Relaxed point defects in CaNb2O4 (Pbcm)

Each is one defect in a periodic cell, named by the atoms that it adds and removes. Nearby atoms may have rearranged, and its site needn't be the most stable one. Unless it was free, the lattice is the bulk crystal's, which may come from another functional.

O in place of one Ca atom (Ca15Nb32O65, charge -4), loosely relaxed in r2SCAN:
112
Lattice="-10.1167 0 5.8442 10.1167 0 5.8442 0 11.8983 0" pbc="T T T"
O -0.018 10.042 0.018
O -1.507 11.882 1.439
Nb -0.777 3.033 1.46
O -2.451 4.399 1.459
Ca -0.868 5.997 1.459
Nb 0.855 8.83 1.458
O 2.499 10.136 1.461
O -4.969 1.658 2.938
O 0.087 1.821 2.947
Nb 1.775 3.012 2.907
Nb -3.319 3.106 2.928
O 0.081 4.398 2.908
O 5.052 7.563 2.937
Nb -1.721 8.772 2.928
Nb 3.345 8.912 2.918
O -0.02 10.042 2.9
O -5.111 7.517 2.975
O 0.032 7.482 2.97
Ca -1.028 -0.001 3.5
O -2.446 1.755 4.331
O -2.515 10.195 4.318
Ca -6.021 11.855 4.345
O -7.496 1.704 4.379
O 2.62 1.704 4.382
O 7.67 1.756 4.431
Nb -5.839 3.027 4.383
Nb 4.277 3.027 4.381
Nb -0.783 3.07 4.388
O -7.51 4.322 4.373
O 2.606 4.323 4.388
O -2.474 4.372 4.425
Ca -4.114 5.91 4.396
Ca 1.004 5.896 4.412
Ca 6.003 5.91 4.368
O -2.584 7.577 4.439
O 2.51 7.607 4.396
Nb -4.225 8.944 4.381
Nb 0.835 8.915 4.394
Nb 5.89 8.945 4.384
O 2.518 10.227 4.386
O 7.6 10.194 4.447
Ca 4.093 11.854 4.417
O -4.993 1.617 5.807
O 0.059 1.678 5.817
O 5.148 1.658 5.823
O -10.029 1.823 5.814
Nb -3.297 2.99 5.839
Nb 1.753 2.983 5.843
Nb 6.798 3.103 5.837
O -0.017 7.539 5.832
O 5.006 7.517 5.79
O -5.065 7.563 5.829
Nb 8.397 8.775 5.84
Nb -6.774 8.912 5.848
Nb -1.706 8.929 5.837
Nb 3.339 8.913 5.846
Nb -8.341 3.012 5.856
O -4.998 4.347 5.878
O -10.036 4.397 5.854
O 0.062 4.361 5.89
O 5.068 4.381 5.861
O -0.006 10.226 5.859
O 5.067 10.238 5.88
O -5.066 10.291 5.858
Ca 0.823 0.033 7.301
Ca 6.402 0.009 7.29
Ca -4.056 0.055 7.302
O 2.556 1.634 7.302
O -7.521 1.728 7.304
O -2.472 1.665 7.303
O 7.537 1.946 7.307
Nb -5.839 2.941 7.303
Nb 4.266 2.936 7.303
Nb -0.784 2.953 7.304
O -7.47 4.306 7.304
O -2.455 4.279 7.303
O 2.607 4.269 7.302
Ca -5.964 5.997 7.305
Ca -0.966 6.003 7.304
Ca 4.095 5.985 7.305
O 7.526 7.431 7.305
O -7.572 7.557 7.305
O -2.545 7.61 7.304
O 2.508 7.578 7.305
Nb 5.851 8.763 7.305
Nb -4.226 8.896 7.306
Nb 0.827 8.867 7.303
O 7.479 9.912 7.308
O -2.569 10.223 7.305
O 2.47 10.21 7.305
O -4.997 4.346 8.73
O 0.062 4.361 8.717
O 5.067 4.382 8.746
O -0.006 10.227 8.75
O 5.067 10.237 8.73
O -4.993 1.618 8.799
O 0.059 1.677 8.789
Nb -3.296 2.989 8.767
Nb 1.753 2.983 8.762
O -0.016 7.539 8.776
Nb -1.706 8.928 8.771
Nb 3.338 8.913 8.764
O -5.066 10.292 8.752
Nb -0.783 3.069 10.217
O -2.475 4.37 10.183
Ca 1.005 5.896 10.194
O -2.584 7.578 10.172
O 2.51 7.605 10.214
Nb 0.836 8.916 10.214
O 2.52 10.228 10.224
Ca -1.013 11.896 11.073
O 0.031 7.482 11.637

O in place of one Ca atom (Ca15Nb32O65, charge -3, atomic moments summing to 0.9 μB), loosely relaxed in r2SCAN:
112
Lattice="-10.1167 0 5.8442 10.1167 0 5.8442 0 11.8983 0" pbc="T T T"
O -0.032 10.084 0.025
O -1.582 11.893 1.439
Nb -0.774 3.018 1.459
O -2.447 4.366 1.459
Ca -0.875 5.997 1.459
Nb 0.851 8.85 1.461
O 2.502 10.142 1.46
O -4.972 1.64 2.937
O 0.068 1.789 2.945
Nb 1.773 2.995 2.91
Nb -3.307 3.069 2.924
O 0.083 4.384 2.904
O 5.054 7.566 2.94
Nb -1.718 8.788 2.923
Nb 3.346 8.914 2.919
O -0.034 10.083 2.895
O -5.1 7.536 2.963
O 0.027 7.499 2.967
Ca -1.003 11.887 3.718
O -2.442 1.736 4.342
O -2.514 10.208 4.325
O -7.497 1.696 4.377
O 2.62 1.697 4.384
Nb -5.842 3.024 4.379
Nb 4.275 3.025 4.383
Nb -0.785 3.069 4.388
O -7.514 4.314 4.376
O 2.603 4.314 4.386
O -2.481 4.357 4.411
Ca -4.111 5.91 4.389
Ca 1.006 5.899 4.41
Ca 6.007 5.911 4.374
O -2.58 7.586 4.43
O 2.508 7.616 4.396
Nb 0.838 8.928 4.388
Nb -4.222 8.952 4.381
Nb 5.896 8.953 4.384
O 2.519 10.232 4.386
O 7.603 10.209 4.44
Ca -6.025 11.854 4.376
Ca 4.089 11.854 4.386
O -4.992 1.621 5.806
O 5.145 1.64 5.824
O 0.056 1.667 5.806
O -10.048 1.789 5.817
Nb -3.295 2.988 5.842
Nb 1.76 2.979 5.844
Nb 6.811 3.068 5.839
O 5.017 7.537 5.801
O -5.063 7.566 5.825
O -0.014 7.553 5.829
Nb 8.399 8.791 5.843
Nb -6.769 8.914 5.845
Nb -1.712 8.929 5.84
Nb 3.339 8.919 5.846
O -0.015 10.244 5.85
Nb -8.344 2.995 5.852
O -4.998 4.341 5.872
O -10.034 4.384 5.858
O 0.065 4.351 5.887
O 5.085 4.362 5.867
O -5.06 10.288 5.862
O 5.068 10.255 5.88
Ca 0.844 0.04 7.299
Ca 6.239 0.017 7.295
Ca -4.061 0.054 7.302
O 2.56 1.63 7.303
O -7.522 1.718 7.303
O -2.473 1.663 7.304
O 7.578 1.868 7.306
Nb -5.839 2.94 7.304
Nb -0.787 2.947 7.304
Nb 4.265 2.93 7.303
O -7.478 4.29 7.303
O -2.453 4.277 7.304
O 2.612 4.266 7.304
Ca -5.972 5.995 7.304
Ca -0.957 5.999 7.304
Ca 4.102 5.987 7.304
O 7.534 7.455 7.304
O -7.578 7.571 7.304
O -2.538 7.607 7.305
O 2.512 7.587 7.304
Nb 5.871 8.795 7.305
Nb -4.219 8.89 7.304
Nb 0.829 8.875 7.304
O 7.521 9.979 7.307
O -2.568 10.224 7.305
O 2.471 10.217 7.305
O -4.997 4.341 8.735
O 0.066 4.351 8.72
O 5.084 4.363 8.74
O -5.061 10.288 8.747
O 5.069 10.255 8.728
O -4.992 1.622 8.8
O 0.055 1.664 8.8
Nb -3.294 2.988 8.766
Nb 1.76 2.978 8.764
O -0.014 7.553 8.78
Nb -1.712 8.929 8.769
Nb 3.339 8.919 8.762
O -0.015 10.247 8.76
Nb -0.784 3.069 10.22
O -2.48 4.357 10.196
Ca 1.007 5.9 10.197
O -2.579 7.587 10.181
O 2.509 7.616 10.213
Nb 0.839 8.928 10.22
O 2.52 10.232 10.223
O -2.44 1.735 10.264
Ca -0.984 11.884 10.854
O 0.027 7.501 11.641

O in place of one Nb atom (Ca16Nb31O65, charge -1), loosely relaxed in r2SCAN:
112
Lattice="-10.1167 0 5.8442 10.1167 0 5.8442 0 11.8983 0" pbc="T T T"
O 0.049 4.307 0.031
O 2.533 1.617 1.473
O -2.506 1.657 1.462
Nb -0.799 2.913 1.466
O -2.443 4.274 1.458
Ca -0.856 6.054 1.453
Ca 1.014 11.404 1.623
O 1.404 9.253 2.464
Nb 3.313 8.998 2.787
O -5.023 1.615 2.943
Nb 1.726 2.942 2.919
Nb -3.326 2.991 2.913
O 0.049 4.313 2.891
O 5.039 7.585 2.927
O 0.02 1.629 2.971
O 5.096 1.61 2.952
Nb -1.742 8.923 3.005
O -0.288 7.507 3.124
O -0.45 10.443 3.115
O 2.436 7.694 4.31
O 7.51 7.651 4.347
Nb -4.256 8.937 4.335
Nb 0.734 9.034 4.286
O -7.529 1.671 4.365
O -2.498 1.72 4.378
O 2.596 1.685 4.399
Nb -5.874 3.005 4.378
Nb -0.809 3.028 4.379
Nb 4.248 3.014 4.383
O -7.563 4.281 4.395
O -2.504 4.311 4.386
O 2.557 4.295 4.373
Ca -4.104 5.886 4.354
Ca 0.955 5.949 4.355
Ca 6.016 5.902 4.368
O -2.629 7.639 4.397
Nb 5.852 8.964 4.355
O -2.634 10.206 4.424
O 2.518 10.326 4.415
Ca -6.067 11.834 4.43
Ca 4.115 11.865 4.382
Ca -1.093 0.007 4.555
Nb 8.398 8.913 5.747
O -5.027 1.605 5.808
O 0.038 1.636 5.832
O 5.101 1.621 5.825
Nb -3.334 2.978 5.846
Nb 1.735 2.983 5.841
Nb 6.8 2.985 5.846
O -5.032 7.566 5.776
O -0.028 7.588 5.818
O 5.011 7.569 5.781
Nb 3.304 8.937 5.786
O -4.965 10.235 5.784
Nb -8.39 2.93 5.855
O -5.034 4.314 5.864
O 0.036 4.336 5.869
O 5.093 4.334 5.866
Nb -6.685 8.937 5.864
Nb -1.737 8.905 5.857
O -0.048 10.264 5.882
O 5.031 10.266 5.857
O -7.115 10.459 7.042
O -7.36 7.603 7.138
Ca -4.14 0.031 7.297
Ca 0.988 0.042 7.288
Ca 6.044 0.031 7.311
O -2.504 1.636 7.294
O 2.561 1.652 7.301
Nb -5.884 2.903 7.305
Nb -0.813 2.934 7.307
Nb 4.249 2.93 7.303
O -7.527 4.23 7.304
O -2.473 4.261 7.307
O 2.592 4.263 7.308
Ca -5.958 5.959 7.296
Ca -0.939 5.98 7.286
Ca 4.084 5.988 7.268
O -2.551 7.562 7.301
O 2.495 7.595 7.259
O 7.635 7.632 7.251
Nb -4.208 8.869 7.289
Nb 0.818 8.878 7.268
Nb 5.883 8.866 7.268
O -2.579 10.222 7.29
O 2.475 10.202 7.288
O 7.562 10.164 7.254
O -5.024 4.311 8.738
O 0.034 4.331 8.742
O 5.08 4.331 8.732
O 5.016 7.548 8.745
Nb -1.736 8.918 8.727
Nb 3.308 8.909 8.743
O -5.049 10.27 8.732
O -0.032 10.252 8.712
O 5.015 10.255 8.709
O 0.034 1.617 8.783
Nb -3.325 2.965 8.764
Nb 1.731 2.972 8.767
O -0.028 7.582 8.751
O -2.471 1.689 10.23
Nb -0.809 3.016 10.232
O -2.5 4.303 10.219
Ca 0.96 5.903 10.25
O 2.409 7.675 10.233
Nb 0.748 8.96 10.195
O -2.562 10.23 10.194
O 2.455 10.208 10.216
Ca -0.949 11.88 10.228
O -0.129 7.578 11.501
O -0.107 10.25 11.569
O 0.02 1.622 11.659

O in place of one Nb atom (Ca16Nb31O65, charge -3, atomic moments summing to 1.7 μB), loosely relaxed in r2SCAN:
112
Lattice="-10.1167 0 5.8442 10.1167 0 5.8442 0 11.8983 0" pbc="T T T"
O -2.493 1.695 1.46
Nb -0.79 2.956 1.46
O -2.421 4.309 1.46
Ca -0.668 6.253 1.458
O -2.523 7.602 1.458
O -0.37 8.986 1.458
Ca 0.729 11.341 1.457
O -5 1.638 2.941
Nb 1.741 2.925 2.917
Nb -3.301 3.017 2.915
O -5.018 4.346 2.9
O 0.083 4.313 2.901
O -5.056 7.568 2.938
Nb 3.302 8.913 2.873
O 0.013 1.645 2.956
O 5.108 1.607 2.957
O 5.029 7.555 2.95
Nb -1.626 8.95 2.966
O -0.123 7.444 3.315
O -0.088 10.436 3.324
O -7.507 1.671 4.355
O -2.476 1.723 4.369
O 2.609 1.671 4.407
Nb -5.856 3.009 4.381
Nb -0.795 3.03 4.377
Nb 4.261 3.009 4.383
O -7.537 4.274 4.392
O -2.487 4.317 4.402
O 2.58 4.274 4.371
Ca -4.074 5.928 4.379
Ca 0.996 5.908 4.44
Ca 6.043 5.927 4.383
O 2.487 7.636 4.385
O -2.603 7.656 4.4
O 7.514 7.656 4.361
Nb -4.24 8.967 4.383
Nb 0.793 8.958 4.425
Nb 5.877 8.967 4.378
O -2.576 10.243 4.426
O 2.516 10.231 4.384
Ca -6.029 11.829 4.401
Ca 4.088 11.829 4.361
Ca -1.038 11.889 4.581
O -5.009 1.607 5.806
O 0.06 1.636 5.838
O 5.117 1.638 5.821
Nb -8.376 2.925 5.847
Nb -3.316 2.974 5.844
Nb 1.756 2.976 5.845
Nb 6.816 3.017 5.849
O -5.087 7.554 5.809
O 5.061 7.567 5.821
Nb 3.352 8.918 5.836
Nb 8.49 8.95 5.794
O -10.034 4.314 5.862
O -5.02 4.313 5.87
O 0.049 4.322 5.884
O 5.098 4.346 5.864
O -0.02 7.562 5.898
Nb -6.814 8.913 5.886
Nb -1.741 8.909 5.868
O -5.081 10.268 5.863
O 5.047 10.29 5.868
O -0.032 10.26 5.955
Ca -4.138 0.019 7.302
Ca 1.019 0.024 7.302
Ca 6.048 0.048 7.302
O -7.569 1.614 7.304
O -2.491 1.627 7.304
O 2.587 1.654 7.304
Nb -5.874 2.902 7.304
Nb -0.801 2.933 7.304
Nb 4.268 2.946 7.304
O -7.521 4.218 7.304
O -2.466 4.256 7.304
O 2.612 4.277 7.304
Ca -6.019 5.988 7.303
Ca -0.967 5.994 7.303
Ca 4.144 6.013 7.303
O -7.531 7.585 7.302
O -2.58 7.558 7.302
O 2.54 7.582 7.302
Nb -4.251 8.867 7.302
Nb 0.841 8.871 7.302
Nb 5.938 8.892 7.302
O -2.603 10.226 7.303
O 2.508 10.214 7.302
O -7.459 10.261 7.302
O 7.534 10.268 7.302
O -0.032 10.26 8.649
O -5.02 4.313 8.738
O 0.048 4.322 8.724
O -0.021 7.562 8.706
Nb -1.742 8.909 8.737
O -5.082 10.267 8.742
O 5.047 10.289 8.737
O 0.06 1.635 8.769
Nb -3.316 2.974 8.764
Nb 1.756 2.976 8.763
Nb 3.351 8.919 8.769
Ca -1.039 11.888 10.024
O -2.476 1.723 10.238
Nb -0.795 3.03 10.231
O -2.487 4.317 10.207
Ca 0.996 5.908 10.165
O 2.487 7.635 10.219
Nb 0.793 8.958 10.178
O -2.577 10.243 10.179
O 2.516 10.232 10.219
O -0.123 7.445 11.289
O -0.089 10.435 11.28
O 0.013 1.645 11.652

O in place of one Nb atom (Ca16Nb31O65, charge -5), loosely relaxed in r2SCAN:
112
Lattice="-10.1167 0 5.8442 10.1167 0 5.8442 0 11.8983 0" pbc="T T T"
O -2.484 1.693 1.465
Nb -0.777 2.963 1.465
O -2.425 4.299 1.464
Ca -0.608 6.319 1.456
O -0.386 8.933 1.455
Ca 0.729 11.111 1.451
O -4.993 1.636 2.943
Nb 1.742 2.935 2.919
Nb -3.298 3.016 2.917
O -5.015 4.348 2.902
O 0.087 4.318 2.91
O 5.034 7.524 2.947
O -5.05 7.559 2.932
Nb 3.254 8.914 2.887
O 5.112 1.615 2.953
O 0.019 1.664 2.963
Nb -1.631 8.937 2.983
O -0.14 7.41 3.325
O -0.143 10.446 3.321
O 7.509 7.645 4.343
Ca 4.091 11.808 4.345
O -7.501 1.677 4.364
O -2.472 1.727 4.376
O 2.615 1.676 4.408
Nb -5.847 3.01 4.385
Nb -0.789 3.035 4.381
Nb 4.269 3.009 4.387
O -7.533 4.275 4.395
O -2.486 4.319 4.405
O 2.585 4.275 4.377
Ca -4.076 5.941 4.385
Ca 0.993 5.937 4.448
Ca 6.04 5.939 4.378
O -2.607 7.648 4.41
O 2.504 7.62 4.42
Nb -4.252 8.964 4.39
Nb 0.829 8.963 4.414
Nb 5.864 8.961 4.363
O -2.59 10.247 4.433
O 2.524 10.256 4.418
Ca -6.026 11.809 4.415
Ca -1.039 11.879 4.584
O -5.006 1.616 5.815
O 0.061 1.641 5.839
O 5.123 1.636 5.827
Nb -3.316 2.98 5.85
Nb 1.757 2.979 5.848
O -5.082 7.523 5.807
O 5.065 7.557 5.823
Nb 3.357 8.922 5.838
Nb 8.484 8.936 5.769
Nb -8.375 2.935 5.854
Nb 6.819 3.015 5.855
O -10.03 4.318 5.86
O -5.015 4.319 5.872
O 0.052 4.324 5.888
O 5.103 4.346 5.868
O -0.027 7.543 5.899
Nb -6.861 8.914 5.867
Nb -1.737 8.913 5.864
O -5.07 10.292 5.859
O 5.059 10.296 5.869
O -0.043 10.299 5.959
Ca -4.142 0.002 7.301
Ca 1.016 0.009 7.3
Ca 6.059 0.034 7.302
O -7.55 1.643 7.308
O -2.489 1.631 7.308
O 2.59 1.656 7.307
Nb -5.867 2.918 7.308
Nb -0.797 2.937 7.308
Nb 4.274 2.947 7.308
O -7.517 4.23 7.308
O -2.462 4.26 7.309
O 2.616 4.276 7.308
Ca -6.041 6.032 7.301
Ca -0.971 6.012 7.301
Ca 4.137 6.031 7.302
O -7.59 7.549 7.299
O -2.579 7.562 7.296
O 2.531 7.579 7.299
O 7.589 7.586 7.298
Nb -4.27 8.863 7.299
Nb 0.823 8.879 7.299
Nb 5.944 8.887 7.299
O -2.61 10.223 7.3
O 2.504 10.222 7.299
O -7.418 10.305 7.298
O 7.54 10.263 7.297
O -0.044 10.301 8.637
O -5.015 4.317 8.744
O 0.051 4.322 8.728
O -0.025 7.54 8.699
Nb -1.738 8.911 8.733
O -5.072 10.288 8.74
O 5.059 10.296 8.73
O 0.062 1.64 8.774
Nb -3.315 2.978 8.768
Nb 1.756 2.978 8.767
Nb 3.358 8.923 8.761
Ca -1.047 11.874 10.009
O -2.473 1.724 10.241
Nb -0.789 3.033 10.236
O -2.486 4.318 10.212
Ca 0.994 5.937 10.156
O 2.504 7.62 10.177
Nb 0.828 8.963 10.181
O -2.593 10.244 10.163
O 2.524 10.257 10.179
O -0.142 7.413 11.272
O -0.149 10.444 11.274
O 0.021 1.663 11.656

O in place of one Nb atom (Ca16Nb31O65, charge -2, atomic moments summing to 0.8 μB), loosely relaxed in r2SCAN:
112
Lattice="-10.1167 0 5.8442 10.1167 0 5.8442 0 11.8983 0" pbc="T T T"
O 0.048 4.308 0.032
O 2.534 1.624 1.475
O -2.51 1.659 1.464
Nb -0.801 2.918 1.468
O -2.445 4.274 1.459
Ca -0.855 6.08 1.462
Ca 1.015 11.361 1.62
O 1.401 9.229 2.454
Nb 3.314 8.992 2.773
O -5.024 1.618 2.945
Nb 1.725 2.945 2.92
Nb -3.327 2.993 2.915
O 0.048 4.312 2.894
O 5.048 7.581 2.926
O 0.018 1.638 2.973
O 5.095 1.61 2.952
Nb -1.753 8.925 2.961
O -0.282 7.482 3.142
O -0.433 10.458 3.125
Ca -4.103 5.899 4.35
O 2.435 7.687 4.306
Nb -4.253 8.938 4.334
Nb 0.723 9.029 4.275
O -7.528 1.673 4.368
O -2.498 1.722 4.379
O 2.596 1.686 4.4
Nb -5.874 3.006 4.38
Nb -0.81 3.029 4.382
Nb 4.247 3.014 4.385
O -7.564 4.281 4.397
O -2.506 4.311 4.388
O 2.557 4.294 4.376
Ca 6.021 5.913 4.369
Ca 0.95 5.96 4.355
O -2.628 7.634 4.387
O 7.515 7.641 4.353
Nb 5.861 8.964 4.355
O -2.633 10.214 4.417
O 2.512 10.327 4.402
Ca -6.059 11.826 4.436
Ca 4.11 11.853 4.371
Ca -1.097 11.895 4.556
O -5.025 1.608 5.811
O 0.037 1.638 5.834
O 5.098 1.622 5.824
Nb -3.334 2.98 5.847
Nb 1.733 2.984 5.843
Nb 6.798 2.984 5.847
O -5.031 7.559 5.771
O -0.033 7.585 5.82
O 5.004 7.566 5.773
Nb -6.708 8.936 5.839
Nb -1.74 8.905 5.848
Nb 3.298 8.936 5.773
Nb 8.413 8.915 5.782
O -4.969 10.239 5.783
O 5.024 10.271 5.848
Nb -8.39 2.933 5.857
O -5.032 4.314 5.862
O 0.035 4.336 5.871
O 5.092 4.334 5.866
O -0.051 10.265 5.882
O -7.347 7.584 7.147
O -7.103 10.471 7.058
O 2.491 7.593 7.247
Ca -4.144 0.019 7.296
Ca 0.982 0.033 7.291
Ca 6.033 0.026 7.31
O -2.505 1.636 7.295
O 2.558 1.652 7.304
Nb -5.883 2.906 7.307
Nb -0.813 2.935 7.309
Nb 4.248 2.932 7.305
O -7.525 4.233 7.306
O -2.473 4.262 7.311
O 2.591 4.264 7.31
Ca -5.945 5.969 7.292
Ca -0.936 5.991 7.29
Ca 4.084 5.998 7.266
O -2.548 7.562 7.3
O 7.593 7.609 7.266
Nb -4.209 8.868 7.283
Nb 0.813 8.878 7.27
Nb 5.873 8.867 7.262
O -2.578 10.221 7.288
O 2.471 10.205 7.274
O 7.528 10.184 7.265
O -5.023 4.31 8.742
O 0.034 4.33 8.746
O 5.078 4.332 8.734
O 5.013 7.544 8.741
Nb -1.73 8.918 8.737
Nb 3.309 8.91 8.733
O -5.041 10.269 8.73
O -0.03 10.266 8.712
O 5.012 10.263 8.703
O 0.034 1.618 8.786
Nb -3.325 2.964 8.767
Nb 1.73 2.973 8.769
O -0.024 7.571 8.753
O -2.47 1.688 10.232
Nb -0.809 3.015 10.234
O -2.501 4.301 10.22
O 2.438 7.657 10.214
Nb 0.764 8.96 10.212
O -2.561 10.239 10.198
O 2.481 10.222 10.196
Ca -0.945 11.863 10.234
Ca 0.96 5.92 10.256
O -0.106 7.581 11.524
O -0.094 10.252 11.581
O 0.019 1.627 11.661

O in place of one Nb atom (Ca16Nb31O65, charge -4, atomic moments summing to 0.8 μB), loosely relaxed in r2SCAN:
112
Lattice="-10.1167 0 5.8442 10.1167 0 5.8442 0 11.8983 0" pbc="T T T"
O -2.491 1.696 1.46
Nb -0.788 2.96 1.46
O -2.424 4.306 1.46
Ca -0.629 6.289 1.457
O -2.522 7.592 1.457
O -0.367 8.952 1.458
Ca 0.708 11.242 1.458
O -4.998 1.639 2.941
Nb 1.742 2.928 2.917
Nb -3.3 3.018 2.915
O -5.018 4.347 2.9
O 0.086 4.314 2.905
O -5.049 7.565 2.936
Nb 3.275 8.914 2.884
O 5.108 1.612 2.955
O 0.013 1.654 2.958
O 5.029 7.538 2.953
Nb -1.622 8.941 2.976
O -0.131 7.426 3.325
O -0.116 10.438 3.326
O -7.505 1.673 4.356
O -2.476 1.724 4.37
O 2.612 1.673 4.407
Nb -5.854 3.011 4.381
Nb -0.794 3.033 4.378
Nb 4.263 3.01 4.384
O -7.537 4.274 4.391
O -2.488 4.318 4.402
O 2.581 4.274 4.373
Ca -4.076 5.936 4.381
Ca 6.041 5.935 4.381
O 2.503 7.623 4.41
O -2.603 7.653 4.407
O 7.514 7.653 4.353
Nb -4.242 8.966 4.389
Nb 0.82 8.958 4.423
Nb 5.874 8.966 4.371
O -2.58 10.243 4.431
O 2.524 10.246 4.411
Ca -6.025 11.819 4.404
Ca 4.093 11.819 4.358
Ca 0.998 5.921 4.453
Ca -1.04 11.883 4.587
O -5.009 1.612 5.808
O 0.06 1.639 5.838
O 5.119 1.639 5.823
Nb -8.375 2.928 5.847
Nb -3.318 2.977 5.844
Nb 1.757 2.977 5.846
Nb 6.817 3.018 5.849
O -5.087 7.537 5.807
O 5.068 7.564 5.824
Nb 3.359 8.921 5.841
Nb 8.493 8.941 5.785
O -10.03 4.314 5.859
O -5.021 4.317 5.87
O 0.049 4.321 5.885
O 5.099 4.347 5.865
O -0.021 7.551 5.902
Nb -6.838 8.913 5.879
Nb -1.739 8.911 5.87
O -5.077 10.283 5.86
O 5.059 10.294 5.87
O -0.036 10.28 5.959
Ca -4.142 0.012 7.303
Ca 1.02 0.016 7.301
Ca 6.055 0.039 7.303
O -7.561 1.624 7.304
O -2.492 1.63 7.304
O 2.589 1.655 7.304
Nb -5.871 2.91 7.304
Nb -0.8 2.934 7.304
Nb 4.269 2.946 7.304
O -7.521 4.223 7.304
O -2.466 4.257 7.304
O 2.614 4.278 7.304
Ca -6.039 6.011 7.303
Ca -0.972 6.003 7.301
Ca 4.143 6.024 7.302
O -7.571 7.591 7.302
O -2.585 7.56 7.301
O 2.538 7.58 7.303
Nb -4.267 8.867 7.302
Nb 0.834 8.876 7.301
Nb 5.947 8.89 7.302
O -2.611 10.225 7.302
O 2.51 10.219 7.303
O -7.469 10.256 7.301
O 7.546 10.265 7.302
O -0.036 10.281 8.643
O -5.021 4.316 8.738
O 0.049 4.32 8.723
O -0.021 7.549 8.699
Nb -1.74 8.911 8.734
O -5.078 10.281 8.744
O 5.058 10.293 8.735
O 0.061 1.639 8.769
Nb -3.317 2.977 8.765
Nb 1.757 2.977 8.762
Nb 3.357 8.921 8.765
Ca -1.041 11.882 10.017
O -2.475 1.724 10.238
Nb -0.794 3.033 10.231
O -2.488 4.318 10.207
Ca 0.997 5.921 10.151
O 2.502 7.623 10.196
Nb 0.816 8.958 10.178
O -2.58 10.243 10.173
O 2.523 10.246 10.196
O -0.132 7.428 11.277
O -0.117 10.436 11.277
O 0.013 1.653 11.65
